Relaxed structures from a DFT study of C on S's site beside C on S's site in the same plane in free-standing monolayer 2H-MoS2

They can include metastable forms and reference structures, such as a clean host or a free molecule. Learned potentials proposed many of the starting structures, and made any amorphous part.

A slab (C2Mo36S70, charge +2, net moment 2 μB), relaxed in r2SCAN+rVV10:
108
Lattice="19.0338 0 0 -9.5169 16.4837 0 0 0 19" pbc="T T F"
S 0.015 1.805 7.837
S -1.6 4.604 7.837
S 15.794 1.792 7.908
S 1.639 4.608 7.909
S 3.234 1.81 7.953
S 6.365 1.829 8.031
S 9.513 1.832 8.043
S 12.66 1.821 8.01
S 4.783 4.586 8.016
S 7.936 4.581 8.048
S 11.083 4.579 8.036
S 14.222 4.574 7.957
S 3.192 7.342 8.016
S 6.353 7.33 8.05
S 12.677 7.331 8.031
S -3.196 7.368 7.972
S 0.013 7.389 7.952
S -4.767 10.084 8.036
S -1.587 10.096 8.02
S 1.596 10.091 8.03
S 4.764 10.076 8.048
S -6.338 12.806 8.036
S -3.171 12.82 8.039
S 0.002 12.827 8.042
S 3.172 12.815 8.043
S 6.336 12.801 8.036
S 9.516 12.806 8.031
S -7.905 15.525 7.972
S 4.736 15.546 8.01
S 7.901 15.522 7.957
S -4.738 15.554 8.02
S -1.579 15.565 8.042
S 1.577 15.562 8.039
S 9.515 7.329 8.054
S 7.933 10.069 8.054
S 11.1 10.071 8.05
Mo 17.41 2.724 9.397
Mo 1.612 2.759 9.44
Mo 0.025 5.51 9.44
Mo 3.173 0 9.543
Mo 15.864 0.002 9.522
Mo 14.28 2.747 9.522
Mo 3.171 5.493 9.542
Mo 15.835 5.493 9.465
Mo -1.585 8.241 9.543
Mo 9.503 16.46 9.465
Mo 6.348 -0.002 9.587
Mo 9.518 0.005 9.599
Mo 4.758 2.745 9.558
Mo 7.929 2.747 9.6
Mo 11.107 2.746 9.588
Mo 6.348 5.491 9.596
Mo 9.516 5.498 9.605
Mo 12.686 5.486 9.568
Mo -4.751 8.243 9.572
Mo 1.585 8.241 9.558
Mo 4.758 8.245 9.596
Mo 7.93 8.24 9.611
Mo 11.107 8.239 9.603
Mo -3.172 10.986 9.589
Mo 0.002 10.991 9.587
Mo 3.172 10.986 9.6
Mo 6.348 10.985 9.605
Mo 9.517 10.992 9.603
Mo 12.687 10.987 9.601
Mo -7.925 13.74 9.572
Mo -4.76 13.737 9.589
Mo -1.589 13.733 9.597
Mo 1.592 13.733 9.598
Mo 4.76 13.739 9.588
Mo 7.923 13.736 9.568
Mo 3.17 16.482 9.578
C 0.02 1.85 10.223
C -1.558 4.585 10.222
S 1.524 4.542 11.049
S 3.119 1.838 11.078
S 6.326 1.832 11.139
S 12.722 1.839 11.12
S 15.927 1.868 11.052
S 4.732 4.572 11.124
S 11.118 4.575 11.145
S 14.326 4.567 11.085
S -3.145 7.274 11.085
S -0.02 7.275 11.078
S 3.154 7.305 11.124
S 12.708 7.312 11.137
S -1.584 10.05 11.128
S -4.751 10.062 11.145
S 1.579 10.055 11.139
S -6.35 12.832 11.145
S -3.177 12.817 11.148
S 0 12.816 11.15
S 6.35 12.834 11.145
S 9.515 12.843 11.137
S -7.961 15.616 11.085
S -4.777 15.58 11.128
S -1.589 15.568 11.15
S 1.596 15.572 11.147
S 4.782 15.59 11.12
S 7.947 15.616 11.085
S 9.524 1.834 11.152
S 7.928 4.576 11.157
S 6.336 7.32 11.156
S 9.523 7.325 11.163
S 4.755 10.07 11.157
S 7.934 10.077 11.163
S 11.106 10.074 11.158
S 3.179 12.823 11.152

A slab (C2Mo36S70), relaxed in r2SCAN+rVV10:
108
Lattice="19.0338 0 0 -9.5169 16.4837 0 0 0 19" pbc="T T F"
S 0.027 1.805 7.822
S -1.594 4.613 7.824
S 15.8 1.795 7.944
S 1.632 4.605 7.93
S 3.228 1.812 7.973
S 6.366 1.828 8.046
S 12.658 1.817 8.031
S 4.777 4.582 8.035
S 14.235 4.568 7.985
S 3.185 7.339 8.035
S 12.68 7.328 8.044
S -3.187 7.374 7.984
S 0.012 7.383 7.973
S -4.764 10.087 8.044
S -1.584 10.103 8.029
S 1.595 10.093 8.046
S -6.335 12.808 8.045
S -3.165 12.824 8.049
S 9.514 12.81 8.044
S -7.895 15.53 7.984
S 4.731 15.546 8.031
S 7.902 15.537 7.986
S -4.731 15.553 8.029
S 9.512 1.829 8.061
S 7.933 4.58 8.065
S 11.086 4.576 8.053
S 6.349 7.328 8.065
S 9.513 7.325 8.068
S 4.761 10.073 8.065
S 7.929 10.069 8.068
S 11.099 10.071 8.06
S 0.004 12.828 8.056
S 3.169 12.816 8.061
S 6.334 12.806 8.053
S -1.577 15.566 8.056
S 1.577 15.561 8.056
Mo -1.578 2.749 9.403
Mo 0.007 0.01 9.478
Mo 15.852 0.005 9.546
Mo 1.586 2.749 9.454
Mo 14.276 2.736 9.546
Mo -3.16 5.495 9.478
Mo 0.003 5.492 9.454
Mo 6.348 -0.001 9.603
Mo 9.517 -0.001 9.618
Mo 4.758 2.739 9.575
Mo 7.931 2.746 9.618
Mo 11.102 2.745 9.608
Mo 3.161 5.487 9.561
Mo 6.341 5.492 9.614
Mo 9.518 5.493 9.622
Mo 12.694 5.484 9.584
Mo -4.75 8.244 9.58
Mo -1.586 8.25 9.554
Mo 1.579 8.245 9.575
Mo 4.755 8.239 9.614
Mo 7.93 8.241 9.626
Mo 11.106 8.24 9.615
Mo -6.344 10.989 9.61
Mo -3.171 10.992 9.6
Mo 0.001 10.992 9.603
Mo 3.172 10.988 9.618
Mo 6.344 10.989 9.622
Mo 9.517 10.991 9.615
Mo -7.924 13.741 9.581
Mo -4.755 13.735 9.6
Mo -1.585 13.736 9.613
Mo 1.586 13.736 9.618
Mo 4.757 13.735 9.609
Mo 7.924 13.745 9.584
Mo -6.337 16.479 9.554
Mo 3.169 16.481 9.6
C -0.002 1.848 10.295
C -1.572 4.566 10.292
S 3.111 1.835 11.086
S 12.715 1.837 11.143
S 15.933 1.872 11.058
S 1.508 4.533 11.062
S 4.726 4.566 11.142
S 14.339 4.567 11.095
S -3.141 7.282 11.096
S -0.026 7.27 11.086
S 3.146 7.303 11.141
S 12.712 7.314 11.148
S -1.586 10.055 11.143
S 9.518 12.846 11.149
S -7.952 15.616 11.097
S -4.773 15.576 11.143
S 4.776 15.586 11.143
S 7.953 15.627 11.095
S 6.326 1.83 11.158
S 9.52 1.832 11.173
S 7.925 4.577 11.175
S 11.122 4.576 11.163
S 6.335 7.32 11.176
S 9.524 7.325 11.178
S -4.75 10.063 11.155
S 1.576 10.057 11.158
S 4.755 10.068 11.176
S 7.934 10.079 11.178
S 11.107 10.075 11.17
S -6.348 12.832 11.155
S -3.175 12.818 11.163
S -0.002 12.815 11.169
S 3.175 12.822 11.173
S 6.352 12.837 11.163
S -1.591 15.568 11.169
S 1.592 15.571 11.17

A slab (C2Mo36S70, charge +1, net moment 1 μB), relaxed in r2SCAN+rVV10:
108
Lattice="19.0338 0 0 -9.5169 16.4837 0 0 0 19" pbc="T T F"
S 0.016 1.806 7.836
S -1.599 4.603 7.841
S 15.799 1.794 7.918
S 1.638 4.608 7.92
S 3.23 1.811 7.961
S 6.366 1.83 8.031
S 9.512 1.83 8.04
S 12.659 1.821 8.012
S 4.783 4.585 8.018
S 7.935 4.581 8.045
S 11.083 4.58 8.035
S 14.224 4.572 7.964
S 3.19 7.343 8.018
S 6.353 7.33 8.046
S 12.677 7.332 8.032
S -3.192 7.366 7.981
S 0.013 7.386 7.96
S -4.765 10.084 8.037
S -1.587 10.098 8.022
S 1.596 10.092 8.03
S 4.763 10.075 8.044
S 11.101 10.071 8.048
S -6.338 12.808 8.037
S -3.169 12.822 8.038
S 0.001 12.826 8.039
S 3.169 12.816 8.04
S 6.335 12.802 8.034
S 9.517 12.806 8.032
S -7.905 15.53 7.981
S 4.734 15.545 8.011
S 7.9 15.525 7.964
S -4.737 15.554 8.022
S -1.58 15.566 8.039
S 1.576 15.562 8.035
S 9.514 7.328 8.051
S 7.932 10.069 8.05
Mo 17.42 2.727 9.406
Mo 3.179 0 9.55
Mo 15.859 0.002 9.527
Mo 14.278 2.743 9.527
Mo 1.604 2.76 9.451
Mo 0.023 5.505 9.451
Mo 3.176 5.496 9.547
Mo 15.84 5.489 9.474
Mo -1.582 8.246 9.55
Mo 9.503 16.468 9.473
Mo 6.347 0 9.589
Mo 9.518 0 9.598
Mo 4.759 2.741 9.562
Mo 7.933 2.749 9.599
Mo 11.101 2.747 9.589
Mo 6.345 5.494 9.596
Mo 9.515 5.494 9.604
Mo 12.687 5.487 9.571
Mo -4.751 8.242 9.575
Mo 1.581 8.245 9.562
Mo 4.759 8.242 9.596
Mo 7.933 8.242 9.609
Mo 11.104 8.24 9.603
Mo -6.344 10.989 9.602
Mo -3.174 10.99 9.591
Mo 0.002 10.99 9.588
Mo 3.175 10.989 9.599
Mo 6.344 10.987 9.604
Mo 9.516 10.99 9.602
Mo -7.926 13.741 9.575
Mo -4.758 13.734 9.591
Mo -1.585 13.737 9.597
Mo 1.586 13.736 9.597
Mo 4.758 13.734 9.588
Mo 7.924 13.737 9.57
Mo 3.17 16.482 9.578
C 0.023 1.848 10.247
C -1.557 4.588 10.24
S 3.123 1.838 11.085
S 6.331 1.833 11.143
S 12.716 1.837 11.122
S 15.926 1.867 11.055
S 1.53 4.546 11.056
S 4.736 4.572 11.128
S 11.115 4.575 11.147
S 14.322 4.566 11.088
S -3.145 7.277 11.09
S -0.018 7.28 11.085
S 3.156 7.31 11.127
S 12.704 7.313 11.14
S -4.751 10.063 11.148
S -1.584 10.057 11.132
S 1.581 10.06 11.142
S -6.349 12.831 11.148
S 6.348 12.832 11.146
S 9.514 12.839 11.139
S -7.959 15.615 11.09
S -4.771 15.577 11.133
S 4.777 15.586 11.122
S 7.943 15.613 11.088
S 9.522 1.832 11.154
S 7.927 4.577 11.159
S 6.338 7.322 11.158
S 9.521 7.325 11.164
S 4.755 10.07 11.159
S 7.932 10.077 11.163
S 11.105 10.074 11.159
S -3.173 12.819 11.151
S 0.001 12.818 11.153
S 3.175 12.824 11.153
S -1.588 15.569 11.153
S 1.594 15.572 11.15

A slab (C2Mo36S70), relaxed in HSE06:
108
Lattice="18.902 0 0 -9.451 16.3696 0 0 0 19" pbc="T T F"
S 0.029 1.789 7.839
S -1.586 4.586 7.84
S 15.682 1.778 7.937
S 1.629 4.578 7.923
S 3.211 1.801 7.968
S 6.324 1.817 8.043
S 12.569 1.805 8.03
S 14.129 4.538 7.98
S 4.747 4.552 8.034
S -3.169 7.331 7.976
S 0.015 7.337 7.967
S 3.165 7.291 8.034
S 12.589 7.279 8.042
S -4.732 10.019 8.041
S -1.573 10.034 8.026
S 1.585 10.024 8.043
S -6.29 12.718 8.041
S -3.143 12.736 8.046
S 9.448 12.719 8.042
S -7.836 15.416 7.976
S -4.698 15.446 8.026
S 4.698 15.438 8.03
S 7.844 15.423 7.98
S 9.446 1.817 8.059
S 7.878 4.549 8.064
S 11.008 4.545 8.05
S 6.305 7.278 8.064
S 9.446 7.275 8.066
S 4.728 10.004 8.064
S 7.874 9.999 8.067
S 11.022 10.001 8.058
S 0.004 12.74 8.054
S 3.147 12.728 8.059
S 6.29 12.716 8.051
S -1.566 15.459 8.054
S 1.566 15.454 8.055
Mo 1.584 2.737 9.44
Mo 17.323 2.725 9.389
Mo 0.012 5.459 9.44
Mo 15.743 0.006 9.535
Mo 14.177 2.718 9.535
Mo -3.151 5.467 9.463
Mo -1.576 8.191 9.541
Mo -9.441 16.363 9.463
Mo -6.295 16.365 9.541
Mo 6.304 0 9.592
Mo 9.452 -0.001 9.607
Mo 4.727 2.72 9.565
Mo 7.876 2.728 9.608
Mo 11.025 2.728 9.599
Mo 12.604 5.447 9.573
Mo 3.141 5.451 9.551
Mo 6.298 5.455 9.605
Mo 9.451 5.456 9.612
Mo -4.719 8.19 9.569
Mo 1.569 8.19 9.565
Mo 4.723 8.183 9.605
Mo 7.875 8.184 9.617
Mo 11.028 8.184 9.605
Mo -6.3 10.913 9.599
Mo -3.15 10.917 9.589
Mo 0.002 10.916 9.592
Mo 3.15 10.913 9.608
Mo 6.3 10.913 9.612
Mo 9.451 10.915 9.605
Mo -7.868 13.644 9.569
Mo -4.722 13.64 9.589
Mo -1.574 13.642 9.602
Mo 1.575 13.642 9.608
Mo 4.724 13.64 9.599
Mo 7.869 13.648 9.573
Mo 3.147 16.367 9.59
C -0.004 1.83 10.259
C -1.567 4.537 10.259
S 15.819 1.858 11.044
S 1.5 4.504 11.044
S 3.091 1.824 11.066
S 6.283 1.818 11.14
S 12.627 1.825 11.124
S 4.694 4.535 11.123
S 11.045 4.546 11.146
S 14.237 4.538 11.076
S -3.122 7.235 11.078
S -0.025 7.22 11.066
S 3.125 7.254 11.123
S 12.623 7.265 11.13
S -4.717 9.995 11.137
S -1.575 9.984 11.122
S 1.565 9.988 11.14
S -6.304 12.743 11.137
S -3.153 12.73 11.143
S 6.309 12.748 11.146
S 9.453 12.756 11.13
S -7.896 15.504 11.078
S -4.742 15.47 11.122
S 4.744 15.479 11.125
S 7.898 15.516 11.076
S 9.455 1.82 11.155
S 7.871 4.545 11.158
S 6.292 7.27 11.159
S 9.457 7.275 11.161
S 4.721 9.999 11.158
S 7.879 10.009 11.161
S 11.03 10.006 11.152
S -0.002 12.727 11.15
S 3.153 12.734 11.155
S -1.58 15.461 11.15
S 1.582 15.464 11.152

A slab (C2Mo36S70, charge -1, net moment 1 μB), relaxed in r2SCAN+rVV10:
108
Lattice="19.0338 0 0 -9.5169 16.4837 0 0 0 19" pbc="T T F"
S 0.028 1.812 7.812
S -1.589 4.611 7.813
S 3.217 1.814 7.989
S 12.663 1.818 8.047
S 15.816 1.804 7.977
S 1.609 4.591 7.961
S 4.768 4.579 8.049
S 14.255 4.564 8.007
S 3.178 7.333 8.049
S -3.177 7.358 8.004
S 0.008 7.373 7.988
S -1.584 10.099 8.042
S -7.905 15.547 8.004
S -4.735 15.556 8.042
S 4.734 15.551 8.047
S 7.909 15.557 8.008
S 6.361 1.828 8.059
S 9.512 1.829 8.074
S 7.932 4.579 8.078
S 11.095 4.575 8.067
S 6.346 7.326 8.078
S 9.514 7.324 8.081
S 12.685 7.325 8.056
S -4.76 10.082 8.058
S 1.592 10.089 8.059
S 4.76 10.073 8.078
S 7.928 10.071 8.081
S 11.101 10.072 8.073
S -6.337 12.814 8.058
S -3.166 12.824 8.063
S 0.002 12.827 8.069
S 3.168 12.817 8.074
S 6.338 12.815 8.068
S 9.514 12.817 8.057
S -1.579 15.566 8.07
S 1.576 15.562 8.071
Mo -1.545 2.769 9.441
Mo 0.005 0.059 9.497
Mo 1.556 2.724 9.475
Mo -3.119 5.468 9.497
Mo -0.033 5.48 9.474
Mo 3.179 0 9.568
Mo 9.516 -0.002 9.63
Mo 15.853 0.006 9.567
Mo 4.753 2.741 9.589
Mo 7.928 2.744 9.629
Mo 11.104 2.744 9.622
Mo 14.277 2.737 9.566
Mo 3.15 5.481 9.574
Mo 6.337 5.49 9.626
Mo 9.52 5.491 9.633
Mo 12.705 5.485 9.598
Mo -4.749 8.238 9.593
Mo -1.582 8.247 9.568
Mo 1.578 8.24 9.589
Mo 4.751 8.236 9.626
Mo 7.93 8.24 9.637
Mo 11.108 8.239 9.626
Mo -6.341 10.991 9.621
Mo -3.17 10.99 9.613
Mo 0 10.99 9.616
Mo 3.169 10.987 9.63
Mo 6.344 10.992 9.633
Mo 9.517 10.994 9.626
Mo -7.929 13.745 9.594
Mo -4.756 13.738 9.613
Mo -1.585 13.736 9.626
Mo 1.585 13.735 9.631
Mo 4.757 13.738 9.622
Mo 7.931 13.754 9.599
Mo -3.171 16.482 9.616
Mo 3.168 16.481 9.614
C -0.016 1.865 10.421
C -1.564 4.546 10.416
S 3.105 1.839 11.103
S 15.937 1.874 11.07
S 1.489 4.522 11.079
S 14.353 4.563 11.114
S -3.135 7.27 11.108
S -0.026 7.263 11.103
S -7.96 15.628 11.108
S 7.957 15.642 11.114
S 6.322 1.83 11.17
S 9.519 1.832 11.184
S 12.714 1.836 11.159
S 4.719 4.564 11.153
S 7.924 4.576 11.185
S 11.128 4.576 11.175
S 3.14 7.298 11.153
S 6.333 7.319 11.186
S 9.524 7.324 11.188
S 12.716 7.313 11.161
S -4.748 10.06 11.167
S -1.585 10.052 11.156
S 1.574 10.054 11.17
S 4.753 10.068 11.186
S 7.933 10.08 11.188
S 11.109 10.076 11.18
S -6.351 12.836 11.167
S -3.176 12.818 11.175
S -0.003 12.814 11.182
S 3.174 12.821 11.185
S 6.356 12.843 11.175
S 9.52 12.85 11.162
S -4.776 15.579 11.157
S -1.593 15.568 11.181
S 1.591 15.57 11.183
S 4.775 15.586 11.159

A slab (C2Mo36S70, charge -1, net moment 1 μB), relaxed in HSE06:
108
Lattice="18.902 0 0 -9.451 16.3696 0 0 0 19" pbc="T T F"
S 0.03 1.798 7.822
S -1.577 4.58 7.823
S 3.198 1.802 7.991
S 12.573 1.806 8.05
S 15.703 1.79 7.978
S 14.153 4.533 8.009
S 1.601 4.561 7.961
S -3.155 7.309 8.006
S 0.009 7.325 7.99
S -1.573 10.03 8.045
S -7.848 15.438 8.006
S -4.701 15.449 8.046
S 4.7 15.442 8.049
S 7.852 15.448 8.009
S 6.317 1.816 8.063
S 9.446 1.818 8.079
S 4.737 4.549 8.054
S 7.877 4.548 8.084
S 11.018 4.546 8.072
S 3.158 7.283 8.053
S 6.303 7.276 8.084
S 9.448 7.274 8.086
S 12.596 7.276 8.061
S -4.728 10.013 8.061
S 1.581 10.019 8.062
S 4.728 10.004 8.082
S 7.874 10.001 8.086
S 11.025 10.003 8.078
S -6.293 12.725 8.061
S -3.144 12.736 8.067
S 0.002 12.739 8.073
S 3.146 12.728 8.077
S 6.295 12.725 8.071
S 9.449 12.727 8.06
S -1.568 15.459 8.074
S 1.565 15.454 8.074
Mo -1.536 2.748 9.436
Mo 0.006 0.056 9.491
Mo 1.549 2.707 9.468
Mo -3.101 5.432 9.49
Mo -0.03 5.445 9.467
Mo 3.157 0.001 9.562
Mo 6.302 -0.001 9.612
Mo 9.45 -0.001 9.626
Mo 15.742 0.005 9.56
Mo 4.721 2.723 9.585
Mo 7.874 2.727 9.627
Mo 11.027 2.726 9.618
Mo 14.177 2.719 9.56
Mo 3.129 5.444 9.57
Mo 12.618 5.448 9.595
Mo 6.294 5.454 9.623
Mo 9.454 5.455 9.631
Mo -4.717 8.182 9.589
Mo -1.571 8.19 9.561
Mo 1.569 8.184 9.584
Mo 4.719 8.18 9.622
Mo 7.875 8.184 9.635
Mo 11.031 8.183 9.624
Mo -6.297 10.915 9.617
Mo -3.148 10.914 9.608
Mo 0 10.915 9.611
Mo 3.148 10.911 9.625
Mo 6.3 10.917 9.629
Mo 9.452 10.919 9.623
Mo -7.874 13.649 9.589
Mo -4.723 13.643 9.609
Mo -1.574 13.642 9.621
Mo 1.574 13.64 9.625
Mo 4.724 13.642 9.616
Mo 7.877 13.659 9.594
Mo 3.146 16.367 9.608
C -0.015 1.853 10.413
C -1.554 4.513 10.405
S 3.083 1.827 11.09
S 12.626 1.824 11.145
S 15.822 1.858 11.055
S 1.479 4.491 11.066
S 4.686 4.533 11.141
S 14.255 4.531 11.101
S -3.113 7.22 11.094
S -0.025 7.214 11.089
S 3.118 7.248 11.141
S 12.629 7.263 11.15
S -1.574 9.982 11.142
S 9.454 12.762 11.149
S -7.905 15.52 11.095
S -4.744 15.472 11.143
S 4.742 15.478 11.144
S 7.901 15.535 11.1
S 6.278 1.818 11.158
S 9.454 1.82 11.173
S 7.87 4.545 11.175
S 11.052 4.546 11.163
S 6.289 7.269 11.175
S 9.459 7.275 11.178
S -4.715 9.99 11.154
S 1.564 9.984 11.157
S 4.72 9.999 11.174
S 7.879 10.012 11.177
S 11.033 10.008 11.168
S -6.307 12.747 11.155
S -3.154 12.73 11.162
S -0.002 12.726 11.168
S 3.153 12.733 11.171
S 6.312 12.755 11.162
S -1.581 15.461 11.169
S 1.58 15.462 11.169

A slab (C2Mo36S70, charge -2), relaxed in r2SCAN+rVV10:
108
Lattice="19.0338 0 0 -9.5169 16.4837 0 0 0 19" pbc="T T F"
S 0.033 1.814 7.8
S -1.585 4.615 7.801
S 3.206 1.82 8.009
S 15.828 1.811 8.008
S 1.594 4.583 7.993
S 14.271 4.563 8.034
S -3.171 7.345 8.028
S 0.008 7.361 8.009
S -7.914 15.559 8.028
S 7.917 15.571 8.035
S 6.358 1.825 8.073
S 9.513 1.827 8.09
S 12.668 1.818 8.066
S 4.767 4.577 8.064
S 7.932 4.576 8.092
S 11.1 4.573 8.083
S 3.175 7.334 8.064
S 6.345 7.326 8.091
S 9.515 7.322 8.094
S 12.688 7.324 8.07
S -4.756 10.081 8.072
S -1.583 10.092 8.06
S 1.588 10.088 8.073
S 4.758 10.075 8.091
S 7.927 10.072 8.094
S 11.104 10.073 8.087
S -6.336 12.818 8.072
S -3.166 12.824 8.08
S 0.001 12.826 8.086
S 3.168 12.819 8.09
S 6.339 12.819 8.082
S 9.515 12.819 8.07
S -4.741 15.561 8.06
S -1.58 15.565 8.086
S 1.577 15.562 8.088
S 4.737 15.556 8.066
Mo 0.005 0.104 9.524
Mo 1.53 2.707 9.501
Mo -1.522 2.783 9.471
Mo -3.082 5.447 9.523
Mo -0.062 5.467 9.501
Mo 3.177 0.007 9.586
Mo 15.854 0.007 9.591
Mo 4.755 2.743 9.606
Mo 7.928 2.742 9.644
Mo 11.105 2.742 9.638
Mo 14.278 2.737 9.59
Mo 3.154 5.483 9.588
Mo 6.337 5.488 9.638
Mo 9.521 5.489 9.647
Mo 12.705 5.488 9.615
Mo -4.753 8.24 9.609
Mo -1.577 8.243 9.586
Mo 1.582 8.241 9.606
Mo 4.75 8.238 9.638
Mo 7.929 8.24 9.65
Mo 11.11 8.238 9.639
Mo -6.337 10.993 9.634
Mo -3.167 10.989 9.629
Mo -0.001 10.99 9.632
Mo 3.167 10.988 9.644
Mo 6.342 10.995 9.646
Mo 9.518 10.995 9.638
Mo -7.93 13.74 9.609
Mo -4.756 13.74 9.629
Mo -1.585 13.736 9.642
Mo 1.584 13.735 9.646
Mo 4.756 13.74 9.638
Mo 7.934 13.751 9.615
Mo -3.172 16.481 9.632
Mo -0.002 16.481 9.646
Mo 3.168 16.48 9.632
C -0.026 1.868 10.486
C -1.568 4.537 10.482
S 3.103 1.847 11.125
S 15.945 1.879 11.088
S 1.486 4.521 11.102
S 14.356 4.561 11.136
S -3.135 7.266 11.125
S -0.021 7.258 11.126
S -7.964 15.629 11.125
S 7.957 15.645 11.136
S 6.321 1.829 11.186
S 9.518 1.831 11.199
S 12.714 1.835 11.178
S 4.719 4.564 11.167
S 7.924 4.575 11.198
S 11.13 4.576 11.19
S 3.141 7.299 11.167
S 6.332 7.318 11.198
S 9.525 7.323 11.2
S 12.717 7.314 11.175
S -1.584 10.048 11.174
S -4.746 10.059 11.182
S 1.574 10.054 11.186
S 4.752 10.069 11.198
S 7.933 10.08 11.199
S 11.111 10.077 11.19
S -6.35 12.837 11.182
S -3.176 12.818 11.19
S -0.003 12.814 11.197
S 3.174 12.821 11.199
S 6.356 12.844 11.19
S 9.521 12.849 11.175
S -4.78 15.582 11.173
S -1.594 15.568 11.197
S 1.589 15.569 11.199
S 4.774 15.586 11.178

A slab (C2Mo36S70, charge -2, net moment 2 μB), relaxed in r2SCAN+rVV10:
108
Lattice="19.0338 0 0 -9.5169 16.4837 0 0 0 19" pbc="T T F"
S 0.023 1.818 7.808
S -1.587 4.603 7.81
S 3.205 1.818 7.999
S 15.829 1.812 7.969
S 1.605 4.59 7.966
S 14.255 4.571 8.007
S -3.175 7.351 8.008
S 0.005 7.36 7.999
S -7.911 15.552 8.009
S 7.914 15.555 8.009
S 6.356 1.828 8.066
S 9.515 1.828 8.082
S 12.674 1.821 8.052
S 4.765 4.579 8.054
S 7.931 4.576 8.084
S 11.096 4.573 8.072
S 3.176 7.331 8.055
S 6.344 7.326 8.084
S 9.514 7.323 8.086
S 12.685 7.326 8.061
S -4.758 10.081 8.063
S -1.584 10.094 8.052
S 1.589 10.085 8.067
S 4.757 10.075 8.084
S 7.927 10.072 8.086
S 11.103 10.073 8.078
S -6.337 12.816 8.063
S -3.166 12.824 8.071
S 0.002 12.827 8.079
S 3.168 12.82 8.082
S 6.336 12.817 8.072
S 9.515 12.816 8.061
S -4.739 15.559 8.05
S -1.579 15.566 8.078
S 1.58 15.564 8.079
S 4.742 15.559 8.053
Mo -1.543 2.771 9.421
Mo -0.002 0.07 9.503
Mo 1.534 2.718 9.484
Mo -3.115 5.457 9.5
Mo -0.051 5.464 9.485
Mo 3.174 0.002 9.575
Mo 9.518 -0.001 9.638
Mo 12.692 0.001 9.621
Mo 15.863 0.016 9.569
Mo 4.749 2.743 9.596
Mo 7.928 2.743 9.636
Mo 11.11 2.743 9.627
Mo 14.291 2.742 9.568
Mo 3.153 5.483 9.582
Mo 6.336 5.489 9.631
Mo 9.52 5.49 9.638
Mo 12.703 5.487 9.602
Mo -4.748 8.237 9.599
Mo -1.584 8.24 9.575
Mo 1.578 8.236 9.597
Mo 4.75 8.237 9.631
Mo 7.929 8.24 9.642
Mo 11.108 8.24 9.631
Mo -6.339 10.991 9.626
Mo -3.169 10.989 9.62
Mo -0.002 10.989 9.624
Mo 3.168 10.988 9.636
Mo 6.342 10.994 9.638
Mo 9.518 10.995 9.631
Mo -7.93 13.746 9.599
Mo -4.756 13.739 9.62
Mo -1.585 13.737 9.634
Mo 1.585 13.737 9.638
Mo 4.759 13.744 9.628
Mo 7.931 13.75 9.602
Mo -3.173 16.482 9.623
C -0.023 1.865 10.475
C -1.57 4.541 10.474
S 3.095 1.842 11.111
S 15.959 1.889 11.095
S 1.486 4.52 11.082
S 14.358 4.571 11.115
S -3.136 7.259 11.116
S -0.028 7.253 11.112
S -7.969 15.632 11.116
S 7.966 15.643 11.116
S 6.319 1.831 11.176
S 9.523 1.833 11.19
S 12.729 1.842 11.163
S 4.717 4.565 11.16
S 7.924 4.574 11.19
S 11.131 4.575 11.18
S 3.14 7.297 11.16
S 6.332 7.318 11.191
S 9.525 7.323 11.192
S 12.716 7.311 11.165
S -1.587 10.047 11.163
S -4.747 10.057 11.173
S 1.573 10.051 11.177
S 4.752 10.069 11.191
S 7.933 10.081 11.192
S 11.11 10.077 11.185
S -6.352 12.837 11.173
S -3.177 12.818 11.181
S -0.002 12.814 11.189
S 3.176 12.825 11.19
S 6.356 12.846 11.18
S 9.519 12.85 11.165
S -4.781 15.58 11.163
S -1.593 15.569 11.188
S 1.596 15.573 11.189
S 4.787 15.597 11.164
